Relaxed crystal structures

Rb2HgI4 (P21), relaxed in r2SCAN+rVV10:
{"group": "P2_1", "cell": {"a": 8.064, "b": 8.313, "c": 9.771, "beta": 107.94}, "sites": [["Rb", "2a", 0.2285, 0.25, 0.5583], ["Rb", "2a", 0.2454, 0.2442, 0.0617], ["Hg", "2a", 0.2221, 0.7883, 0.3043], ["I", "2a", 0.4131, 0.815, 0.1088], ["I", "2a", 0.4154, 0.8271, 0.595], ["I", "2a", 0.9591, 0.0315, 0.2349], ["I", "2a", 1.0158, 0.5088, 0.2504]]}

Cs2HgCl4 (P21/m), relaxed in r2SCAN+rVV10:
{"group": "P2_1/m", "cell": {"a": 6.962, "b": 7.32, "c": 9.902, "beta": 109.69}, "sites": [["Cs", "2e", 0.1637, 0.25, 0.4755], ["Cs", "2e", 0.7375, 0.25, 0.893], ["Hg", "2e", 0.5815, 0.25, 0.2552], ["Cl", "2e", 0.2092, 0.25, 0.1468], ["Cl", "2e", 0.6874, 0.25, 0.5323], ["Cl", "4f", 0.2363, 0.0181, 0.7981]]}

CsLiHgCl4 (Ama2), relaxed in r2SCAN+rVV10:
{"group": "Ama2", "cell": {"a": 11.545, "b": 11.385, "c": 6.653}, "sites": [["Cs", "4a", 0, 0, 0], ["Hg", "4b", 0.25, 0.2897, 0.0212], ["Li", "4b", 0.25, 0.1488, 0.4442], ["Cl", "4b", 0.25, 0.4556, 0.7903], ["Cl", "4b", 0.25, 0.1089, 0.7831], ["Cl", "8c", 0.093, 0.2432, 0.2769]]}

RbLiHgCl4 (Ama2), relaxed in r2SCAN+rVV10:
{"group": "Ama2", "cell": {"a": 10.895, "b": 10.955, "c": 6.648}, "sites": [["Rb", "4a", 0, 0, 0], ["Hg", "4b", 0.25, 0.2874, 0.0172], ["Li", "4b", 0.25, 0.1477, 0.4433], ["Cl", "4b", 0.25, 0.4521, 0.7725], ["Cl", "4b", 0.25, 0.0968, 0.7793], ["Cl", "8c", 0.0831, 0.2437, 0.2737]]}

KLiHgCl4 (Ama2), relaxed in r2SCAN+rVV10:
{"group": "Ama2", "cell": {"a": 10.478, "b": 10.641, "c": 6.628}, "sites": [["K", "4a", 0, 0, 0], ["Hg", "4b", 0.25, 0.2866, 0.0159], ["Li", "4b", 0.25, 0.1467, 0.4447], ["Cl", "4b", 0.25, 0.4495, 0.7601], ["Cl", "4b", 0.25, 0.087, 0.7788], ["Cl", "8c", 0.0763, 0.2437, 0.2733]]}

RbLiHgCl4 (I-4), relaxed in r2SCAN+rVV10:
{"group": "I-4", "cell": {"a": 7.048, "c": 8.19}, "sites": [["Hg", "2a", 0, 0, 0], ["Rb", "2b", 0, 0, 0.5], ["Li", "2c", 0, 0.5, 0.25], ["Cl", "8g", 0.1867, 0.2272, 0.1745]]}

RbNaHgCl4 (P21), relaxed in r2SCAN+rVV10:
{"group": "P2_1", "cell": {"a": 6.894, "b": 7.077, "c": 8.492, "beta": 106.71}, "sites": [["Na", "2a", 0.2269, 0.25, 0.5627], ["Rb", "2a", 0.2405, 0.2577, 0.0608], ["Hg", "2a", 0.2327, 0.759, 0.3438], ["Cl", "2a", 0.42, 0.805, 0.1296], ["Cl", "2a", 0.4868, 0.9024, 0.5828], ["Cl", "2a", 0.9629, 0.0284, 0.2861], ["Cl", "2a", -0.0225, 0.5071, 0.273]]}

Cs2HgCl4 (Ama2), relaxed in r2SCAN:
{"group": "Ama2", "cell": {"a": 11.323, "b": 11.489, "c": 8.267}, "sites": [["Cs", "4a", 0, 0, 0.0487], ["Hg", "4b", 0.25, 0.2852, 0.0202], ["Cs", "4b", 0.25, 0.1936, 0.5025], ["Cl", "4b", 0.25, 0.4304, 0.7908], ["Cl", "4b", 0.25, 0.0874, 0.8755], ["Cl", "8c", 0.0642, 0.2905, 0.1861]]}
